Relaxed surfaces of Ti3CO2 (Fddd)

Miller indices refer to the conventional cell with roughly a = 6.1 Å, b = 8.6 Å, c = 18.3 Å. A slab's termination, or an adsorbate's site, needn't be the most stable one. Unless it was free, the lattice is the bulk crystal's, which may come from another functional.

A (103) slab (16 C, 32 O and 48 Ti atoms), relaxed in r2SCAN with the first 48 atoms held:
96
Lattice="8.5943 0 0 0 12.8963 0 0 0 21.3424" pbc="T T F"
C 7.536 1.088 5.951
C 3.226 5.388 5.982
C 5.355 7.536 5.951
C 1.071 11.836 5.982
O 7.529 5.377 6.148
O 5.363 11.825 6.148
O 1.125 3.23 6.215
O 5.343 3.178 6.223
O 7.548 9.627 6.223
O 3.172 9.678 6.215
Ti 0.976 0.974 6.287
Ti 5.548 1.029 6.329
O 3.248 1.084 6.25
Ti 7.504 3.127 6.313
Ti 1.18 5.423 6.326
Ti 5.3 5.481 6.3
Ti 3.321 7.422 6.287
O 1.049 7.532 6.25
Ti 7.343 7.477 6.329
Ti 5.388 9.576 6.313
Ti 3.118 11.871 6.326
Ti 7.591 11.929 6.3
Ti 3.248 3.403 6.352
Ti 1.049 9.852 6.352
Ti 7.501 1.107 8.187
Ti 3.175 5.339 8.212
Ti 5.391 7.556 8.187
Ti 1.122 11.787 8.212
C 7.52 3.198 8.327
Ti 0.988 3.32 8.33
Ti 7.597 5.28 8.307
C 1.083 5.367 8.343
C 5.371 9.646 8.327
Ti 3.309 9.768 8.33
Ti 5.295 11.728 8.307
C 3.214 11.815 8.343
Ti 3.212 0.962 8.432
O 1.072 1.07 8.367
O 5.354 1.066 8.376
O 3.225 3.178 8.376
Ti 5.452 3.23 8.443
O 5.364 5.378 8.403
Ti 1.085 7.41 8.432
O 3.225 7.518 8.367
O 7.538 7.514 8.376
O 1.072 9.626 8.376
Ti 7.44 9.678 8.443
O 7.528 11.826 8.403
O 7.529 1.019 10.437
Ti 7.445 3.169 10.401
Ti 1.085 5.435 10.412
O 5.363 7.467 10.436
Ti 5.447 9.617 10.402
Ti 3.215 11.882 10.412
C 3.214 1.031 10.5
Ti 5.296 1.117 10.534
Ti 3.308 3.08 10.511
O 1.074 3.221 10.464
C 5.373 3.199 10.515
O 3.225 5.329 10.475
O 7.536 5.334 10.465
C 1.083 7.48 10.499
Ti 7.595 7.565 10.535
Ti 0.99 9.528 10.511
C 7.518 9.647 10.515
O 3.224 9.67 10.465
O 1.073 11.776 10.475
O 5.356 11.782 10.465
Ti 1.121 1.061 10.628
Ti 3.176 7.51 10.628
Ti 5.391 5.29 10.651
Ti 7.5 11.738 10.651
Ti 7.594 0.922 12.537
Ti 3.12 0.975 12.515
Ti 1.054 2.997 12.487
Ti 5.386 3.269 12.526
Ti 7.347 5.364 12.509
Ti 1.178 7.423 12.515
Ti 5.3 7.368 12.537
Ti 3.244 9.446 12.488
Ti 7.506 9.717 12.526
Ti 5.546 11.813 12.51
O 3.172 3.167 12.63
O 7.544 3.219 12.624
O 1.051 5.311 12.594
Ti 3.321 5.424 12.553
O 1.123 9.614 12.63
O 5.346 9.669 12.624
O 3.248 11.76 12.594
Ti 0.979 11.873 12.553
O 5.361 1.02 12.694
O 7.532 7.468 12.695
C 1.073 1.011 12.857
C 5.357 5.312 12.882
C 3.226 7.459 12.857
C 7.536 11.76 12.882
